Relaxed structures: C2/m NbSb2(001) on Cc Cu2GeS3(010)

4 cells of NbSb2(001) on 2 of Cu2GeS3(010), with [010] along [101]; the film is strained by +1.9% and +1.6% in the plane and −1.3% along its normal. The learned potential PET-MAD placed the film on the substrate, for up to three pairs of terminations. DFT then relaxed up to 6 Å on each side of the interface, with the rest of the substrate held and the rest of the film rigid, and the same atoms of each slab alone.

The strained slab of C2/m NbSb2(001) alone (16 Nb and 32 Sb atoms), relaxed in r2SCAN+rVV10:
48
Lattice="-4.3048 6.0674 0 -8.4963 -6.0674 0 0 0 25.6" pbc="T T F"
Sb -8.553 -2.687 6.641
Sb -3.229 -1.17 6.641
Sb -10.705 0.347 6.642
Sb -5.381 1.864 6.642
Nb -6.058 -0.902 6.702
Nb -0.734 0.615 6.702
Nb -8.21 2.132 6.701
Nb -2.886 3.649 6.701
Sb -5.725 -2.949 8.592
Sb -7.877 0.085 8.592
Sb -2.553 1.602 8.592
Sb -4.705 4.635 8.592
Nb -8.143 -4.678 9.024
Nb -10.296 -1.644 9.024
Nb -4.972 -0.128 9.024
Nb -7.124 2.906 9.024
Sb -8.475 -2.609 11.058
Sb -3.151 -1.093 11.058
Sb -10.628 0.424 11.058
Sb -5.303 1.941 11.058
Sb -6.197 -1.039 11.557
Sb -0.872 0.478 11.557
Sb -8.349 1.995 11.557
Sb -3.025 3.512 11.557
Nb -9.713 -3.539 13.524
Nb -4.388 -2.022 13.524
Nb -11.865 -0.505 13.524
Nb -6.541 1.011 13.524
Sb -6.817 -3.736 14.093
Sb -8.969 -0.703 14.093
Sb -3.645 0.814 14.093
Sb -5.797 3.848 14.093
Sb -5.996 -0.878 15.712
Sb -0.672 0.639 15.712
Sb -8.149 2.155 15.712
Sb -2.824 3.672 15.712
Nb -8.421 -2.603 16.247
Nb -3.097 -1.086 16.247
Nb -10.574 0.431 16.247
Nb -5.249 1.948 16.247
Sb -6.531 -3.548 18.22
Sb -8.684 -0.514 18.22
Sb -3.359 1.003 18.22
Sb -5.512 4.036 18.22
Sb -9.389 -3.293 18.904
Sb -4.065 -1.776 18.904
Sb -11.542 -0.259 18.904
Sb -6.217 1.257 18.904

The interface (32 Cu, 16 Ge, 16 Nb, 48 S and 32 Sb atoms), relaxed in r2SCAN+rVV10:
144
Lattice="-4.3048 6.0674 0 -8.4963 -6.0674 0 0 0 50.4" pbc="T T F"
S -10.55 -0.777 7.164
S -4.15 -0.777 7.164
S -8.415 -3.732 7.257
S -6.32 2.336 7.257
Ge -10.279 -2.809 7.844
Ge -8.184 3.259 7.844
Cu -12.375 0.239 7.951
Cu -5.974 0.239 7.951
Cu -7.413 -3.082 9.235
Cu -9.631 -0.06 9.155
Cu -3.231 -0.06 9.155
S -9.548 2.242 9.212
S -3.148 2.242 9.212
Cu -5.318 2.985 9.235
S -7.436 -0.78 9.305
S -5.34 5.287 9.305
S -8.486 -3.848 11.13
Cu -10.644 -3.025 11.114
Cu -4.243 -3.025 11.114
S -10.6 -0.742 11.114
S -4.199 -0.742 11.114
Ge -6.319 -0.128 11.084
S -6.39 2.219 11.13
Ge -4.224 5.94 11.084
Ge -7.357 -3.15 13.036
S -7.449 -0.81 12.981
Cu -9.601 -0.001 13.01
Cu -3.2 -0.001 13.01
S -9.55 2.277 13.003
S -3.15 2.277 13.003
Ge -5.261 2.917 13.036
S -5.353 5.258 12.981
S -8.473 -3.805 14.822
Cu -12.768 -0.002 14.83
Cu -6.367 -0.002 14.83
S -6.377 2.263 14.822
Cu -10.616 -3.036 14.876
S -10.626 -0.771 14.883
S -4.225 -0.771 14.883
Cu -8.52 3.032 14.876
Cu -7.448 -3.034 16.696
S -7.398 -0.757 16.703
Ge -9.51 -0.117 16.67
Ge -3.109 -0.117 16.67
S -9.601 2.224 16.724
S -3.2 2.224 16.724
Cu -5.352 3.033 16.696
S -5.302 5.311 16.703
S -8.446 -3.791 18.588
Ge -10.557 -3.15 18.621
S -10.649 -0.81 18.566
S -4.248 -0.81 18.566
Cu -6.4 -0.001 18.595
Cu 0 -0.001 18.595
S -6.35 2.277 18.588
Ge -8.462 2.917 18.621
Cu -9.568 -0.002 20.415
Cu -3.167 -0.002 20.415
S -9.578 2.263 20.407
S -3.177 2.263 20.407
Cu -7.415 -3.036 20.461
S -7.425 -0.771 20.468
Cu -5.32 3.032 20.461
S -5.329 5.297 20.468
S -8.496 -3.843 22.309
Cu -4.248 -3.034 22.281
S -10.598 -0.757 22.288
S -4.197 -0.757 22.288
Ge -12.71 -0.117 22.255
Ge -6.309 -0.117 22.255
S -6.401 2.224 22.309
Cu -2.152 3.033 22.281
S -5.249 -3.749 24.188
Ge -7.369 -3.137 24.215
S -7.462 -0.784 24.152
Cu -9.587 0.05 24.154
Cu -3.163 -0.008 24.163
S -3.136 2.257 24.154
Ge -5.253 2.898 24.214
S -5.334 5.243 24.177
S -8.488 -3.813 25.999
Cu -10.62 -2.966 25.99
S -4.156 -0.76 26.041
S -10.58 -0.711 26.034
Cu -6.296 -0.018 25.965
S -6.41 2.275 25.997
Cu -4.294 -3.054 26.126
Cu -4.298 6.023 26.076
Cu -7.107 -3.336 27.776
S -7.161 -1.049 27.817
S -3.36 2.618 27.845
Cu -5.497 3.405 27.78
Ge -9.362 -0.354 27.894
Ge -3.417 0.305 27.883
S -1.229 -0.39 27.99
S -9.291 1.939 28.029
Sb -8.233 -4.825 29.622
Sb -7.259 2.814 29.625
Sb -10.595 -1.945 29.711
Sb -5.299 -0.353 29.713
Nb -9.455 -3.406 31.725
Nb -4.154 -1.931 31.728
Nb -11.692 -0.331 31.725
Nb -6.322 1.194 31.728
Sb -6.557 -3.593 32.015
Sb -8.731 -0.554 31.989
Sb -3.393 0.946 31.986
Sb -5.544 3.999 32.017
Sb -9.006 -5.321 33.812
Sb -11.148 -2.3 33.779
Sb -5.833 -0.772 33.78
Sb -7.975 2.25 33.814
Nb -8.275 -2.504 34.217
Nb -2.958 -0.991 34.216
Nb -10.414 0.493 34.216
Nb -5.085 2.019 34.217
Sb -6.433 -3.476 36.226
Sb -8.585 -0.442 36.226
Sb -3.261 1.075 36.226
Sb -5.413 4.108 36.226
Sb -9.479 -3.422 36.725
Sb -4.154 -1.905 36.725
Sb -11.631 -0.389 36.725
Sb -6.307 1.128 36.725
Nb -7.676 -4.407 38.712
Nb -9.829 -1.373 38.712
Nb -4.504 0.144 38.712
Nb -6.657 3.178 38.712
Sb -6.917 -1.584 39.146
Sb -1.593 -0.067 39.146
Sb -9.069 1.45 39.146
Sb -3.745 2.967 39.146
Sb -9.359 -3.322 40.924
Sb -4.035 -1.806 40.924
Sb -11.511 -0.289 40.924
Sb -6.187 1.228 40.924
Nb -6.389 -3.489 41.229
Nb -8.541 -0.455 41.229
Nb -3.217 1.062 41.229
Nb -5.369 4.095 41.229
Sb -7.771 -2.197 43.236
Sb -2.447 -0.68 43.236
Sb -9.924 0.837 43.236
Sb -4.599 2.354 43.236

The strained slab of C2/m NbSb2(001) alone (16 Nb and 32 Sb atoms), relaxed in r2SCAN+rVV10:
48
Lattice="-4.3048 6.0674 0 -8.4963 -6.0674 0 0 0 26.88" pbc="T T F"
Sb -10.092 -1.486 6.685
Sb -4.724 -0.033 6.688
Sb -0.756 0.609 6.721
Sb -8.201 2.067 6.725
Nb -9.352 -3.406 8.565
Nb -4.078 -1.951 8.562
Nb -11.688 -0.248 8.56
Nb -6.29 1.297 8.566
Sb -8.615 -0.462 9.043
Sb -3.274 1.03 9.043
Sb -6.514 -3.568 9.056
Sb -5.509 4.038 9.054
Sb -11.076 -2.23 10.653
Sb -5.747 -0.722 10.654
Sb -8.917 -5.26 10.771
Sb -7.893 2.318 10.772
Nb -8.191 -2.471 11.198
Nb -2.855 -0.949 11.188
Nb -10.343 0.585 11.19
Nb -5.028 2.094 11.198
Sb -6.363 -3.426 13.176
Sb -8.515 -0.392 13.176
Sb -3.191 1.125 13.176
Sb -5.343 4.159 13.176
Sb -9.409 -3.372 13.676
Sb -4.084 -1.855 13.676
Sb -11.561 -0.338 13.676
Sb -6.237 1.178 13.676
Nb -7.606 -4.356 15.662
Nb -9.759 -1.323 15.662
Nb -4.434 0.194 15.662
Nb -6.587 3.228 15.662
Sb -6.847 -1.533 16.097
Sb -1.522 -0.017 16.097
Sb -8.999 1.5 16.097
Sb -3.675 3.017 16.097
Sb -9.289 -3.272 17.875
Sb -3.965 -1.755 17.875
Sb -11.441 -0.239 17.875
Sb -6.117 1.278 17.875
Nb -6.319 -3.439 18.18
Nb -8.471 -0.405 18.18
Nb -3.147 1.112 18.18
Nb -5.299 4.146 18.18
Sb -7.701 -2.147 20.187
Sb -2.377 -0.63 20.187
Sb -9.854 0.887 20.187
Sb -4.529 2.404 20.187
